Relaxed surfaces of LiPmSb2 (P4/nmm)

Miller indices refer to the conventional cell with roughly a = 4.3 Å, c = 10.9 Å. A slab's termination, or an adsorbate's site, needn't be the most stable one. Unless it was free, the lattice is the bulk crystal's, which may come from another functional.

A (001) slab (2 Li, 2 Pm and 4 Sb atoms), relaxed in r2SCAN+rVV10:
8
Lattice="4.2768 0 0 0 4.2768 0 0 0 26.4491" pbc="T T F"
Li 3.208 1.069 7.882
Sb 1.069 1.069 9.447
Pm 3.208 3.208 10.673
Sb 3.208 1.069 13.22
Sb 1.069 3.208 13.229
Pm 1.069 1.069 15.777
Sb 3.208 3.208 17.002
Li 1.069 3.208 18.567

A (214) slab (14 Li, 14 Pm and 28 Sb atoms), relaxed in r2SCAN+rVV10:
56
Lattice="9.5632 0 0 3.8253 13.3735 0 0 0 25.6769" pbc="T T F"
Li 2.471 4.18 7.657
Sb 4.292 10.974 7.77
Sb 4.368 2.043 7.968
Pm 1.668 0.649 8.08
Sb 3.499 6.689 8.254
Sb 7.105 11.29 8.387
Li 5.192 4.588 8.493
Pm 6.08 8.322 8.713
Li 8.227 5.217 9.31
Sb 10.09 11.913 9.251
Sb 9.986 3.148 9.393
Pm 7.101 1.702 9.549
Sb 9.031 7.796 9.714
Li 11.008 5.791 9.9
Pm 11.937 9.204 10.033
Sb 12.851 12.358 10.094
Li 4.294 6.301 10.881
Sb 6.288 12.901 10.901
Pm 3.348 2.787 10.96
Sb 6.236 4.299 11.07
Sb 5.288 0.043 11.615
Li 7.184 6.857 11.611
Sb 5.222 8.866 11.558
Pm 8.15 10.301 11.578
Li 10.044 7.393 12.329
Sb 8.139 0.741 12.548
Pm 9.113 3.875 12.492
Sb 2.376 5.394 12.642
Sb 11.013 9.924 13.035
Sb 1.424 1.204 13.129
Pm 4.276 11.444 13.185
Li 3.344 7.925 13.348
Sb 4.275 1.902 14.062
Pm 5.239 5.017 14.099
Sb 8.166 6.453 14.119
Li 6.204 8.461 14.066
Sb 7.153 11.019 14.607
Pm 10.041 12.531 14.716
Sb 7.1 2.418 14.776
Li 9.094 9.017 14.796
Sb 10.101 2.96 15.583
Pm 11.014 6.114 15.644
Li 11.943 9.528 15.777
Sb 4.358 7.522 15.963
Pm 2.462 0.243 16.128
Sb 12.966 12.17 16.284
Sb 3.298 3.405 16.426
Li 5.161 10.101 16.367
Pm 7.309 6.997 16.964
Li 8.196 10.731 17.184
Sb 6.283 4.028 17.29
Sb 9.889 8.629 17.423
Pm 7.895 1.296 17.597
Sb 9.021 13.275 17.709
Sb 9.096 4.345 17.907
Li 10.917 11.138 18.02

A (102) slab (8 Li, 8 Pm and 16 Sb atoms), relaxed in r2SCAN+rVV10:
32
Lattice="4.2768 0 0 0 13.9099 0 0 0 27.2841" pbc="T T F"
Sb 1.069 2.193 7.634
Li 1.069 9.207 7.635
Pm 1.069 12.917 8.202
Sb 1.069 6.584 8.31
Sb 3.208 10.749 8.696
Pm 3.208 4.436 9.322
Sb 3.208 1.216 9.367
Li 3.208 7.979 9.369
Li 1.069 6.691 11.073
Pm 1.069 10.269 11.212
Sb 1.069 13.639 11.244
Sb 1.069 3.966 11.7
Sb 3.208 8.112 12.202
Pm 3.208 1.773 12.726
Li 3.208 5.376 12.794
Sb 3.208 12.35 12.762
Li 1.069 4.034 14.49
Sb 1.069 10.97 14.522
Pm 1.069 7.637 14.558
Sb 1.069 1.298 15.083
Sb 3.208 5.444 15.584
Sb 3.208 9.681 16.04
Pm 3.208 13.051 16.072
Li 3.208 2.719 16.211
Li 1.069 1.432 17.915
Sb 1.069 8.194 17.917
Pm 1.069 4.974 17.962
Sb 1.069 12.571 18.588
Sb 3.208 2.826 18.974
Pm 3.208 10.403 19.082
Li 3.208 0.204 19.649
Sb 3.208 7.217 19.65

A (112) slab (8 Li, 8 Pm and 16 Sb atoms), relaxed in r2SCAN+rVV10:
32
Lattice="6.0483 0 0 0 12.5261 0 0 0 24.3454" pbc="T T F"
Sb 0 12.013 7.717
Sb 1.457 3.327 8.189
Sb 4.591 3.327 8.189
Li 1.381 9.671 8.157
Li 4.668 9.671 8.157
Pm 3.024 0.376 8.361
Pm 3.024 6.15 8.437
Sb 0 7.242 8.454
Sb 3.024 10.401 10.287
Sb 1.534 1.957 10.797
Sb 4.514 1.957 10.797
Pm 0 4.86 10.809
Li 1.482 8.135 10.752
Li 4.566 8.135 10.752
Pm 0 11.495 10.892
Sb 3.024 5.887 11.432
Sb 0 8.943 12.914
Sb 1.49 0.348 13.549
Sb 4.558 0.348 13.549
Pm 3.024 3.335 13.453
Pm 3.024 9.97 13.537
Li 1.542 6.696 13.594
Li 4.507 6.696 13.594
Sb 0 4.43 14.059
Sb 3.024 7.589 15.892
Pm 0 8.681 15.908
Pm 0 1.928 15.984
Li 1.643 5.16 16.189
Li 4.405 5.16 16.189
Sb 1.567 11.504 16.156
Sb 4.481 11.504 16.156
Sb 3.024 2.817 16.628

A (215) slab (16 Li, 16 Pm and 32 Sb atoms), relaxed in r2SCAN+rVV10:
64
Lattice="9.5632 0 0 0 14.5525 0 0 0 26.2925" pbc="T T F"
Li 2.497 4.877 7.594
Sb 7.203 12.119 7.796
Sb 3.541 7.575 7.894
Sb 4.372 2.766 8.137
Pm 6.219 9.104 8.28
Sb 0.393 12.676 8.317
Pm 1.7 1.299 8.391
Li 5.15 5.391 8.393
Li 8.245 5.995 9.188
Sb 3.424 13.221 9.239
Sb 0.44 3.944 9.438
Sb 9.04 8.607 9.366
Pm 2.305 10.099 9.518
Pm 7.091 2.511 9.742
Li 1.487 6.663 9.671
Sb 6.177 13.868 9.782
Li 4.3 7.266 10.564
Sb 9.154 14.468 10.568
Pm 8.12 11.387 10.908
Pm 3.342 3.733 11.048
Sb 6.233 5.265 10.992
Sb 5.221 9.89 10.989
Sb 2.406 0.48 11.334
Li 7.182 7.879 11.335
Li 0.449 8.478 12.011
Sb 5.31 1.238 12.147
Sb 2.369 6.494 12.423
Sb 1.427 11.107 12.372
Pm 4.324 12.594 12.382
Pm 9.098 4.994 12.484
Sb 8.139 1.799 12.772
Li 3.294 9.091 12.771
Sb 1.425 2.502 13.52
Li 6.27 9.762 13.522
Pm 0.466 13.86 13.808
Pm 5.24 6.26 13.911
Sb 8.136 7.746 13.92
Sb 7.194 12.359 13.869
Sb 4.254 3.063 14.145
Li 9.114 10.375 14.281
Sb 7.157 3.821 14.959
Li 2.381 10.975 14.957
Pm 6.221 0.568 15.245
Sb 4.343 8.963 15.303
Sb 3.33 13.589 15.301
Pm 1.443 7.467 15.385
Sb 0.409 4.386 15.724
Li 5.263 11.587 15.729
Sb 3.386 4.986 16.511
Pm 2.472 1.79 16.55
Li 8.076 12.19 16.621
Pm 7.258 8.754 16.775
Sb 9.123 0.357 16.855
Sb 0.523 10.246 16.927
Sb 6.14 5.632 17.053
Li 1.318 12.859 17.105
Pm 7.863 3.002 17.901
Li 4.413 13.462 17.899
Sb 9.17 6.177 17.976
Pm 3.344 9.749 18.012
Sb 5.191 1.535 18.156
Sb 6.022 11.279 18.398
Sb 2.36 6.734 18.497
Li 7.066 13.976 18.698

A (313) slab (18 Li, 18 Pm and 36 Sb atoms), relaxed in r2SCAN+rVV10:
72
Lattice="11.7733 0 0 -1.5536 13.4349 0 0 0 28.1373" pbc="T T F"
Sb 9.505 1.897 8.084
Sb 3.86 0.359 8.378
Li 9.003 4.761 8.714
Li 7.996 12.238 8.91
Pm 6.345 2.623 8.953
Sb 6.622 9.875 9.003
Sb 3.226 3.081 9.375
Pm 0.777 0.981 9.466
Sb 2.211 9.698 9.57
Pm 4.641 11.985 10.038
Sb 6.684 5.476 10.122
Li 8.033 7.876 10.111
Sb 10.764 3.356 10.261
Li 9.056 1.106 10.588
Sb 2.293 5.742 10.788
Sb 1.607 12.39 10.812
Pm -0.752 10.213 10.891
Pm 4.744 8.081 11.038
Li 7.488 10.468 11.508
Sb 9.248 12.687 11.474
Li 8.286 3.706 11.627
Sb 6.608 1.373 11.671
Sb 2.446 1.694 12.075
Pm 11.005 6.02 12.099
Sb 1.64 8.351 12.085
Pm 4.751 3.985 12.334
Li 7.497 6.275 12.737
Sb 9.183 8.515 12.725
Li 6.748 12.982 12.837
Sb 5.009 10.779 12.856
Pm 11.068 1.992 13.224
Sb 1.668 4.335 13.301
Sb 0.816 10.937 13.569
Pm 3.152 13.272 13.707
Sb 5.052 6.72 13.986
Li 6.712 8.94 13.995
Li 7.513 2.235 14.142
Sb 9.173 4.455 14.151
Pm 9.52 11.338 14.43
Sb 1.636 0.238 14.568
Sb 0.783 6.84 14.836
Pm 3.157 9.183 14.914
Sb 9.216 0.396 15.281
Li 5.923 11.628 15.3
Sb 5.042 2.66 15.412
Li 6.728 4.901 15.4
Pm 9.474 7.191 15.804
Pm 3.22 5.156 16.038
Sb 0.812 2.825 16.052
Sb 0.006 9.481 16.062
Li 5.939 7.469 16.51
Sb 7.617 9.802 16.466
Li 6.737 0.707 16.629
Sb 3.424 11.923 16.663
Pm 9.481 3.094 17.099
Pm 3.203 0.962 17.246
Sb 0.159 5.433 17.349
Sb -0.709 12.22 17.325
Li 5.169 10.069 17.549
Sb 3.462 7.819 17.876
Li 6.193 3.299 18.026
Sb 7.542 5.699 18.016
Pm 8.03 12.625 18.099
Sb 0.241 1.477 18.568
Pm 1.674 10.194 18.671
Sb -0.775 8.094 18.763
Sb 7.603 1.3 19.134
Pm 7.88 8.552 19.185
Li 4.675 12.372 19.227
Li 5.222 6.414 19.423
Sb 10.365 10.816 19.759
Sb 4.721 9.278 20.053

A (223) slab (16 Li, 16 Pm and 32 Sb atoms), relaxed in r2SCAN+rVV10:
64
Lattice="6.0483 0 0 3.0242 23.7401 0 0 0 26.6584" pbc="T T F"
Li 7.513 22.45 7.728
Sb 6.106 20.165 8.275
Sb 6.07 12.528 8.414
Sb 4.616 16.327 8.426
Sb 7.55 16.338 8.433
Pm 3.084 19.201 8.353
Pm 3.048 13.44 8.976
Li 1.394 10.223 9.117
Li 4.678 10.23 9.117
Sb 9.026 23.649 9.627
Pm 3.016 6.708 9.741
Sb 6.045 7.846 9.653
Sb 1.442 3.876 9.778
Sb 4.562 3.868 9.787
Pm 2.978 0.949 10.317
Li 4.566 21.44 10.398
Li 7.548 21.397 10.486
Pm 6.09 18.134 10.858
Sb 3.037 11.178 11.162
Sb 4.54 15.285 11.208
Sb 7.615 15.281 11.216
Sb 3.059 19.198 11.352
Pm 6.066 12.341 11.643
Li 1.486 8.966 11.845
Li 4.567 8.963 11.847
Pm 6.035 5.69 12.221
Sb 1.503 2.793 12.534
Sb 4.493 2.79 12.536
Sb 6.017 22.484 12.555
Sb 3.016 6.788 12.745
Pm 9.035 23.566 12.935
Li 4.569 20.273 13.336
Li 7.527 20.273 13.323
Pm 3.062 16.98 13.723
Sb 6.057 10.018 13.913
Sb 4.58 14.015 14.122
Sb 7.569 14.013 14.124
Sb 6.08 18.062 14.104
Pm 3.037 11.115 14.437
Li 1.538 7.839 14.814
Li 4.505 7.843 14.811
Pm 3.006 4.464 15.015
Sb 2.989 21.348 15.307
Sb 1.457 1.524 15.443
Sb 4.533 1.521 15.451
Sb 6.035 5.627 15.496
Pm 6.006 22.412 15.8
Li 4.549 19.149 16.173
Pm 6.094 15.857 16.342
Li 7.531 19.106 16.261
Pm 6.057 10.098 16.918
Sb 4.51 12.938 16.871
Sb 7.631 12.93 16.88
Sb 3.028 8.96 17.006
Sb 3.071 16.897 17.031
Li 1.63 6.583 17.541
Li 4.395 6.576 17.542
Pm 6.025 3.366 17.683
Sb 1.522 0.468 18.225
Sb 4.456 0.479 18.233
Sb 3.002 4.278 18.244
Pm 2.964 21.345 18.306
Sb 5.99 20.381 18.384
Li 4.584 18.096 18.93

A (104) slab (10 Li, 10 Pm and 20 Sb atoms), relaxed in r2SCAN+rVV10:
40
Lattice="4.2768 0 0 0 20.3218 0 0 0 26.5715" pbc="T T F"
Sb 1.069 4.172 7.774
Li 1.069 6.885 7.947
Sb 1.069 16.991 8.098
Pm 3.208 2.046 8.263
Li 3.208 5.165 9.174
Sb 3.208 15.447 9.245
Sb 3.208 7.923 9.478
Pm 1.069 10.144 9.726
Sb 1.069 0.443 9.932
Sb 1.069 13.316 10.23
Li 1.069 3.286 10.438
Pm 3.208 18.363 10.395
Li 3.208 1.418 11.533
Sb 3.208 11.723 11.574
Pm 1.069 6.606 11.662
Sb 3.208 4.183 11.873
Pm 3.208 14.783 12.503
Sb 1.069 17.187 12.457
Li 1.069 19.953 12.644
Sb 1.069 9.779 12.818
Sb 3.208 7.983 13.753
Li 3.208 18.131 13.927
Sb 3.208 0.576 14.114
Pm 1.069 2.979 14.068
Sb 1.069 13.579 14.698
Pm 3.208 11.156 14.909
Sb 1.069 6.039 14.998
Li 1.069 16.344 15.038
Li 3.208 14.477 16.134
Pm 1.069 19.721 16.177
Sb 3.208 4.446 16.341
Sb 3.208 17.319 16.639
Pm 3.208 7.618 16.846
Sb 1.069 9.839 17.094
Sb 1.069 2.316 17.326
Li 1.069 12.597 17.398
Pm 1.069 15.716 18.308
Sb 3.208 0.771 18.473
Li 3.208 10.877 18.625
Sb 3.208 13.59 18.798

A (223) slab (16 Li, 16 Pm and 32 Sb atoms), relaxed in r2SCAN+rVV10:
64
Lattice="6.0483 0 0 3.0242 23.7401 0 0 0 26.6884" pbc="T T F"
Sb 0.098 0.153 7.666
Sb 0.765 2.97 7.669
Pm 3.154 0.956 8.401
Li 7.733 21.539 8.511
Li 4.493 21.563 8.476
Sb 3.015 11.355 9.071
Sb 3.068 19.285 9.087
Sb 4.496 15.292 9.161
Sb 7.639 15.286 9.163
Pm 6.084 18.077 9.176
Pm 6.045 12.359 9.614
Li 1.633 9.086 9.71
Li 4.375 9.081 9.709
Pm 6.009 5.517 10.201
Sb 2.985 6.626 10.239
Sb 1.498 2.748 10.481
Sb 6.104 22.465 10.521
Sb 4.539 2.71 10.609
Pm 3.088 23.566 11.056
Li 4.535 20.284 11.305
Li 7.644 20.274 11.312
Pm 3.05 17.011 11.652
Sb 6.029 10.022 11.769
Sb 4.568 14.136 11.915
Sb 7.547 14.14 11.914
Sb 6.077 18.151 12.189
Pm 3.011 11.189 12.256
Li 1.499 7.802 12.407
Li 4.487 7.804 12.404
Pm 2.985 4.572 12.857
Sb 4.511 1.633 13.289
Sb 6.008 5.59 13.286
Sb 1.538 1.569 13.4
Sb 3.065 21.352 13.403
Pm 6.088 22.37 13.831
Li 4.585 19.138 14.285
Li 7.573 19.141 14.282
Pm 6.061 15.753 14.433
Sb 2.996 8.791 14.499
Sb 4.505 12.806 14.773
Sb 7.574 12.802 14.774
Sb 3.044 16.92 14.92
Pm 6.022 9.931 15.036
Li 1.429 6.668 15.376
Li 4.537 6.659 15.384
Pm 5.984 3.376 15.633
Sb 1.51 0.492 16.079
Sb 4.55 0.454 16.208
Sb 2.968 4.477 16.168
Sb 6.088 20.317 16.449
Pm 3.063 21.426 16.488
Li 4.698 17.861 16.979
Li 7.439 17.856 16.978
Pm 3.027 14.583 17.074
Pm 2.989 8.866 17.513
Sb 4.577 11.651 17.527
Sb 7.482 11.656 17.526
Sb 6.004 7.657 17.602
Sb 6.057 15.587 17.617
Li 1.34 5.404 18.178
Li 4.579 5.379 18.213
Pm 2.894 2.246 18.287
Sb 5.283 0.232 19.019
Sb 5.95 3.049 19.023

A (111) slab (8 Li, 8 Pm and 16 Sb atoms), relaxed in r2SCAN+rVV10:
32
Lattice="6.0483 0 0 3.0242 11.3783 0 0 0 27.1415" pbc="T T F"
Li 4.556 10.473 7.778
Sb 5.995 8.289 8.566
Pm 2.976 7.263 8.756
Sb 1.457 4.418 9.174
Sb 4.566 4.437 9.165
Sb 6.085 0.541 9.524
Pm 3.054 1.608 10.076
Li 7.527 9.78 10.52
Li 4.552 9.749 10.621
Pm 6.019 6.53 11.347
Sb 2.997 7.66 11.726
Sb 1.532 3.721 12.042
Sb 4.515 3.72 12.048
Sb 6.072 11.079 12.563
Pm 6.074 0.835 12.809
Li 4.566 8.966 13.569
Li 7.531 8.968 13.573
Pm 2.999 5.721 14.333
Sb 6.025 6.855 14.578
Sb 1.492 2.834 15.099
Sb 4.558 2.836 15.093
Sb 3.052 10.274 15.415
Pm 3.054 0.026 15.795
Li 7.544 8.185 16.52
Li 4.569 8.154 16.621
Pm 6.018 4.948 17.066
Sb 2.987 6.015 17.617
Sb 1.568 2.138 17.967
Sb 4.507 2.119 17.977
Pm 3.073 10.671 18.386
Sb 6.102 9.645 18.575
Li 7.541 7.461 19.364

A (103) slab (8 Li, 8 Pm and 16 Sb atoms), relaxed in r2SCAN+rVV10:
32
Lattice="4.2768 0 0 0 16.8801 0 0 0 25.207" pbc="T T F"
Li 1.069 11.031 7.563
Sb 3.208 2.837 7.781
Sb 1.069 8.26 7.758
Pm 3.208 6.069 8.476
Sb 1.069 1.161 8.7
Pm 1.069 14.694 8.836
Sb 3.208 12.423 8.884
Li 3.208 9.499 9.022
Li 1.069 7.947 10.526
Sb 1.069 5.126 10.594
Sb 3.208 16.422 10.611
Pm 3.208 2.744 11.036
Pm 1.069 11.462 11.267
Li 3.208 6.336 11.926
Sb 3.208 9.151 11.875
Sb 1.069 14.858 11.927
Sb 1.069 1.855 13.332
Li 1.069 4.669 13.281
Sb 3.208 13.027 13.28
Pm 3.208 16.423 13.94
Pm 1.069 8.261 14.171
Sb 3.208 5.88 14.613
Sb 1.069 11.463 14.596
Li 3.208 3.058 14.681
Li 1.069 1.506 16.185
Sb 1.069 15.463 16.323
Pm 3.208 13.191 16.371
Sb 3.208 9.844 16.507
Pm 1.069 4.936 16.731
Sb 3.208 2.745 17.449
Sb 1.069 8.168 17.426
Li 3.208 16.854 17.644

A (213) slab (14 Li, 14 Pm and 28 Sb atoms), relaxed in r2SCAN+rVV10:
56
Lattice="9.5632 0 0 -1.9126 12.3792 0 0 0 27.1725" pbc="T T F"
Li 0.566 1.634 8.007
Pm 7.461 10.504 8.015
Sb 0.553 11.856 8.017
Sb -0.504 7.651 8.261
Sb 2.305 8.209 8.816
Li 3.293 1.928 8.872
Sb 1.609 4.035 8.897
Sb 8.084 0.407 9.597
Pm 4.156 5.639 9.576
Pm 3.288 11.327 9.554
Sb 5.295 8.638 9.662
Li 6.328 2.474 9.772
Li 9.101 2.956 10.434
Sb 7.114 4.98 10.505
Sb 8.101 9.004 10.638
Pm 0.487 6.3 10.97
Pm -0.476 12.209 11.117
Sb 4.336 1.317 11.385
Sb 1.492 9.438 11.444
Li 2.401 3.329 11.471
Li 5.268 3.796 12.265
Sb 4.326 9.904 12.283
Sb 3.333 5.794 12.476
Pm 6.229 7.245 12.7
Pm 7.201 0.712 12.777
Sb 0.47 2.205 13.097
Li 8.131 4.234 13.051
Sb 7.185 10.434 13.248
Sb 0.466 10.811 13.925
Li 1.432 4.632 14.122
Sb -0.47 6.661 14.076
Pm 2.362 8.153 14.396
Pm 3.334 1.62 14.473
Sb 6.231 3.071 14.696
Li 4.295 5.07 14.908
Sb 3.325 11.34 14.889
Li 7.162 5.537 15.702
Sb 6.158 11.807 15.728
Sb 5.227 7.549 15.788
Pm 8.127 9.036 16.056
Pm 9.077 2.565 16.203
Sb -0.451 12.24 16.534
Sb 2.45 3.886 16.667
Li 0.462 5.91 16.738
Li 3.235 6.392 17.401
Sb 4.268 0.227 17.51
Pm 5.408 3.227 17.596
Sb 1.48 8.459 17.576
Pm 4.363 9.918 17.619
Sb 7.954 4.831 18.275
Li 6.27 6.937 18.301
Sb 7.259 0.657 18.357
Sb 0.504 1.215 18.911
Li -0.566 7.232 19.165
Sb 7.097 9.389 19.156
Pm 0.19 10.741 19.158
